Relaxed crystal structures

BeP2O6 (Aea2), relaxed in r2SCAN+rVV10:
{"group": "Aea2", "cell": {"a": 11.57, "b": 11.578, "c": 8.1}, "sites": [["Be", "8b", 0.1222, 0.1304, 0.5], ["P", "8b", 0.8758, 0.1158, 0.5017], ["P", "8b", 0.2556, 0.2488, 0.2505], ["O", "8b", 0.9918, 0.1433, 0.4334], ["O", "8b", 0.1466, 1.0016, 0.5688], ["O", "8b", 0.1427, 0.2256, 0.6432], ["O", "8b", 0.2131, 0.1518, 0.3534], ["O", "8b", 0.8508, 0.2073, 0.6437], ["O", "8b", 0.7812, 0.141, 0.3633]]}

BeBP3O10 (P21), relaxed in r2SCAN+rVV10:
{"group": "P2_1", "cell": {"a": 8.551, "b": 8.445, "c": 5.862, "beta": 91.12}, "sites": [["P", "2a", 0.7308, 0, -0.0087], ["P", "2a", 0.5555, 0.075, 0.3891], ["P", "2a", 0.9322, 0.921, 0.3992], ["Be", "2a", 0.821, 0.1907, 0.6268], ["B", "2a", 0.6709, 0.8117, 0.6164], ["O", "2a", 0.9141, 0.3484, 0.6468], ["O", "2a", 0.6856, 0.1896, 0.4287], ["O", "2a", 0.9414, 0.0523, 0.5692], ["O", "2a", 0.7319, 0.151, 0.8626], ["O", "2a", 0.5798, -0.0063, 0.1437], ["O", "2a", 0.6052, 0.6511, 0.62], ["O", "2a", 0.7986, 0.804, 0.4557], ["O", "2a", 0.5511, 0.9325, 0.5523], ["O", "2a", 0.7276, 0.8473, 0.8515], ["O", "2a", 0.8775, 0.992, 0.1528]]}

AlB2P3O12 (Cc), relaxed in r2SCAN+rVV10:
{"group": "Cc", "cell": {"a": 11.43, "b": 11.339, "c": 7.877, "beta": 90.63}, "sites": [["Al", "4a", 0.375, 0.8736, 0], ["B", "4a", 0.6204, 0.6248, 0.0214], ["B", "4a", 0.2593, 0.5099, 0.2601], ["P", "4a", 0.3792, 0.6148, -0.0004], ["P", "4a", 0.6385, 0.8747, 0.0211], ["P", "4a", 0.2338, -0.0158, 0.2592], ["O", "4a", 0.261, 0.88, 0.1448], ["O", "4a", 0.3457, 0.9856, 0.8568], ["O", "4a", 0.3639, 0.7337, 0.9128], ["O", "4a", 0.5145, 0.8989, 0.0812], ["O", "4a", 0.7007, 0.5956, 0.1592], ["O", "4a", 0.6321, 0.5459, 0.876], ["O", "4a", 0.6495, 0.7454, 0.967], ["O", "4a", 0.501, 0.6086, 0.0826], ["O", "4a", 0.2893, 0.6047, 0.1428], ["O", "4a", 0.2257, 0.4022, 0.1654], ["O", "4a", 0.1606, 0.5479, 0.3642], ["O", "4a", 0.3623, 0.4835, 0.3675]]}

BeP2O6 (P21/c), relaxed in r2SCAN+rVV10:
{"group": "P2_1/a", "cell": {"a": 13.685, "b": 12.401, "c": 7.065, "beta": 112.26}, "sites": [["Be", "4e", 0.2316, 0.3829, 0.1411], ["P", "4e", 0.2268, 0.617, 0.1593], ["P", "4e", 0.0639, 0.3833, 0.2933], ["Be", "4e", 0.0652, 0.6164, 0.3203], ["P", "4e", 0.1393, 0.3102, 0.7245], ["P", "4e", 0.1423, 0.6933, 0.7249], ["O", "4e", 0.2626, 0.5045, 0.2155], ["O", "4e", 0.019, 0.4945, 0.2679], ["O", "4e", 0.2181, 0.3658, 0.9041], ["O", "4e", 0.2177, 0.6383, 0.932], ["O", "4e", 0.143, 0.3658, 0.5251], ["O", "4e", 0.1413, 0.6178, 0.5604], ["O", "4e", 0.1208, 0.3493, 0.1614], ["O", "4e", 0.1273, 0.6531, 0.1789], ["O", "4e", 0.3244, 0.3062, 0.2841], ["O", "4e", 0.3228, 0.6906, 0.2939], ["O", "4e", 0.0284, 0.3001, 0.7093], ["O", "4e", 0.0287, 0.7006, 0.7401]]}

BeP2O6 (Cc), relaxed in r2SCAN+rVV10:
{"group": "Cc", "cell": {"a": 10.89, "b": 7.63, "c": 13.586, "beta": 110.75}, "sites": [["Be", "4a", 0.1013, 0.1264, 0.9493], ["P", "4a", 0.4338, 0.1527, 0.2796], ["P", "4a", 0.7532, 0.1419, 0.6096], ["P", "4a", 0.913, 0.1327, 0.0498], ["P", "4a", 0.2287, 0.1623, 0.3749], ["Be", "4a", 0.5631, 0.1283, 0.7095], ["O", "4a", 0.9869, 0.0509, 0.9882], ["O", "4a", 0.3132, 0.0841, 0.31], ["O", "4a", 0.6455, 0.0615, 0.638], ["O", "4a", 0.1425, 0.9812, 0.8837], ["O", "4a", 0.4589, 0.0166, 0.2115], ["O", "4a", 0.8002, -0.0018, 0.5476], ["O", "4a", 0.2255, 0.1919, 0.0483], ["O", "4a", 0.544, 0.2043, 0.3761], ["O", "4a", 0.8795, 0.1729, 0.713], ["O", "4a", 0.9864, 0.1907, 0.1596], ["O", "4a", 0.3326, 0.2008, 0.489], ["O", "4a", 0.6668, 0.1695, 0.8264]]}

AlPO4 (C2/c), relaxed in r2SCAN+rVV10:
{"group": "I2/c", "cell": {"a": 7.304, "b": 12.896, "c": 14.546, "beta": 120.37}, "sites": [["P", "8f", 0.0094, 0.1639, 0.1067], ["Al", "8f", 0.0045, 0.165, 0.6075], ["Al", "8f", 0.6483, 0.1152, 0.1598], ["P", "8f", 0.6426, 0.1124, 0.6606], ["O", "8f", 0.0018, 0.1224, 0.007], ["O", "8f", 0.5298, 0.9927, 0.1315], ["O", "8f", 0.8379, 0.1129, 0.1211], ["O", "8f", 0.8023, 0.1143, 0.6223], ["O", "8f", -0.0268, 0.2821, 0.0969], ["O", "8f", -0.0196, 0.3007, 0.6061], ["O", "8f", 0.2278, 0.1389, 0.2031], ["O", "8f", 0.2436, 0.1273, 0.7184]]}

AlPO4 (I-43d), relaxed in r2SCAN+rVV10:
{"group": "I-43d", "cell": {"a": 10.209}, "sites": [["Al", "12a", 0.375, 0, 0.25], ["P", "12b", 0.875, 0, 0.25], ["O", "48e", 0.2737, 0.9619, 0.1191]]}
